Relaxed surfaces of Sr2Ga7Cu (P4mm)

Miller indices refer to the conventional cell with roughly a = 4.3 Å, c = 10.9 Å. A slab's termination, or an adsorbate's site, needn't be the most stable one. Unless it was free, the lattice is the bulk crystal's, which may come from another functional.

A (112) slab (4 Cu, 28 Ga and 8 Sr atoms), relaxed in r2SCAN with the first 20 atoms held:
40
Lattice="6.1026 0 0 0 12.4639 0 0 0 24.6629" pbc="T T F"
Cu 3.051 2.068 10.361
Ga 3.051 8.369 10.399
Sr 0 3.218 11.006
Ga 1.526 6.331 11.005
Ga 4.577 6.331 11.005
Sr 0 9.502 11.036
Ga 1.526 0.198 11.06
Ga 4.577 0.198 11.06
Ga 3.051 4.224 11.571
Ga 3.051 10.582 11.642
Cu 0 0.574 13.021
Ga 0 6.875 13.06
Sr 3.051 1.724 13.667
Ga 1.526 4.837 13.665
Ga 4.577 4.837 13.665
Sr 3.051 8.008 13.696
Ga 1.526 11.168 13.721
Ga 4.577 11.168 13.721
Ga 0 2.73 14.232
Ga 0 9.088 14.302
Ga 0 9.542 7.755
Cu 0 3.393 8.104
Ga 1.711 7.72 8.232
Ga 4.392 7.72 8.232
Sr 3.051 4.627 8.304
Sr 3.051 10.894 8.278
Ga 1.578 1.516 8.465
Ga 4.525 1.516 8.465
Ga 0 5.806 8.678
Ga 0 11.952 8.745
Cu 3.051 11.605 15.748
Ga 3.051 5.319 16.037
Sr 0 0.304 16.399
Ga 1.331 3.421 16.429
Ga 4.771 3.421 16.429
Sr 0 6.551 16.443
Ga 1.439 9.757 16.367
Ga 4.663 9.757 16.367
Ga 3.051 1.5 16.798
Ga 3.051 7.85 16.945

A (100) slab (3 Cu, 21 Ga and 6 Sr atoms), relaxed in r2SCAN with the first 10 atoms held:
30
Lattice="4.3152 0 0 0 10.8677 0 0 0 26.1879" pbc="T T F"
Ga 2.158 1.269 12.015
Ga 0 2.797 12.015
Sr 2.158 5.404 12.015
Ga 0 8.118 12.015
Ga 2.158 9.598 12.015
Sr 0 0.03 14.173
Ga 2.158 2.797 14.173
Cu 0 4.085 14.173
Ga 0 6.558 14.173
Ga 2.158 8.118 14.173
Ga 2.158 1.317 7.594
Ga 0 8.148 7.608
Ga 2.158 9.562 7.575
Ga 0 2.709 7.737
Sr 2.158 5.375 7.674
Sr 0 0.007 9.826
Ga 2.158 2.744 9.848
Cu 0 4.083 9.817
Ga 0 6.58 9.781
Ga 2.158 8.168 9.81
Sr 2.158 5.429 16.348
Ga 2.158 1.286 16.378
Ga 0 2.796 16.36
Ga 0 8.101 16.379
Ga 2.158 9.596 16.39
Cu 0 4.154 18.422
Ga 2.158 2.83 18.532
Sr 0 0.01 18.56
Ga 0 6.644 18.593
Ga 2.158 8.137 18.627

A (111) slab (4 Cu, 28 Ga and 8 Sr atoms), relaxed in r2SCAN with the first 15 atoms held:
40
Lattice="6.1026 0 0 3.0513 11.2879 0 0 0 26.7812" pbc="T T F"
Ga 3.051 10.035 11.324
Ga 4.577 5.753 11.706
Ga 7.628 5.753 11.706
Cu 3.051 1.459 12.085
Sr 6.103 2.729 12.442
Ga 3.051 3.839 12.754
Ga 4.577 11.094 13.206
Ga 7.628 11.094 13.206
Ga 6.103 6.766 13.575
Sr 3.051 8.018 13.927
Ga 6.103 9.21 14.261
Ga 1.526 4.929 14.644
Ga 4.577 4.929 14.644
Cu 6.103 0.634 15.023
Sr 3.051 1.904 15.379
Ga 6.103 8.272 7.923
Sr 3.051 9.638 8.089
Ga 6.103 10.786 8.475
Ga 4.378 6.539 8.651
Ga 7.827 6.539 8.651
Sr 3.051 3.487 9.415
Cu 6.103 2.338 9.488
Ga 6.103 4.789 9.525
Ga 1.543 0.579 10.238
Ga 4.56 0.579 10.238
Ga 3.051 7.581 10.708
Sr 6.103 8.807 11.123
Ga 6.103 3.01 15.595
Ga 4.564 10.301 16.172
Ga 7.642 10.301 16.172
Ga 3.051 5.887 16.692
Sr 6.103 7.26 16.996
Ga 3.051 8.334 17.22
Ga 1.319 4.229 17.588
Ga 4.783 4.229 17.588
Cu 3.051 0.046 18.012
Sr 6.103 1.387 18.412
Ga 3.051 2.526 18.46
Ga 4.436 9.775 18.886
Ga 7.769 9.775 18.886

A (113) slab (5 Cu, 35 Ga and 10 Sr atoms), relaxed in r2SCAN with the first 20 atoms held:
50
Lattice="6.1026 0 0 3.0513 14.2091 0 0 0 26.79" pbc="T T F"
Ga 3.051 7.341 11.251
Ga 1.526 5.226 11.465
Ga 4.577 5.226 11.465
Ga 3.051 3.05 11.627
Sr 6.103 8.335 12.089
Cu 3.051 13.402 12.367
Ga 4.577 11.434 12.704
Ga 7.628 11.434 12.704
Ga 3.051 9.282 12.887
Sr 3.051 0.202 13.217
Ga 6.103 5.375 13.585
Ga 1.526 3.26 13.798
Ga 4.577 3.26 13.798
Ga 6.103 1.084 13.96
Sr 3.051 6.369 14.423
Cu 6.103 11.437 14.701
Ga 4.577 9.469 15.038
Ga 7.628 9.469 15.038
Ga 6.103 7.317 15.22
Sr 3.051 12.446 15.551
Cu 6.103 2.854 8.077
Ga 1.74 1.112 8.155
Ga 4.363 1.112 8.155
Ga 3.051 13.468 8.321
Sr 3.051 4.136 8.508
Ga 6.103 9.033 8.886
Ga 1.704 7.147 8.998
Ga 4.399 7.147 8.998
Ga 6.103 5.142 9.093
Sr 3.051 10.295 9.608
Cu 3.051 1.105 10.261
Ga 6.103 11.121 10.419
Ga 4.667 13.321 10.389
Ga 7.538 13.321 10.389
Sr 6.103 2.165 10.945
Ga 3.051 3.405 16.013
Ga 1.443 1.275 16.201
Ga 4.66 1.275 16.201
Ga 6.103 13.371 16.216
Sr 6.103 4.391 16.867
Cu 3.051 9.478 17.091
Ga 4.585 7.506 17.373
Ga 7.62 7.506 17.373
Ga 3.051 5.443 17.756
Sr 6.103 10.451 17.933
Ga 4.791 13.478 18.539
Ga 7.415 13.478 18.539
Ga 6.103 1.2 18.569
Ga 3.051 11.557 18.559
Sr 3.051 2.279 19.009
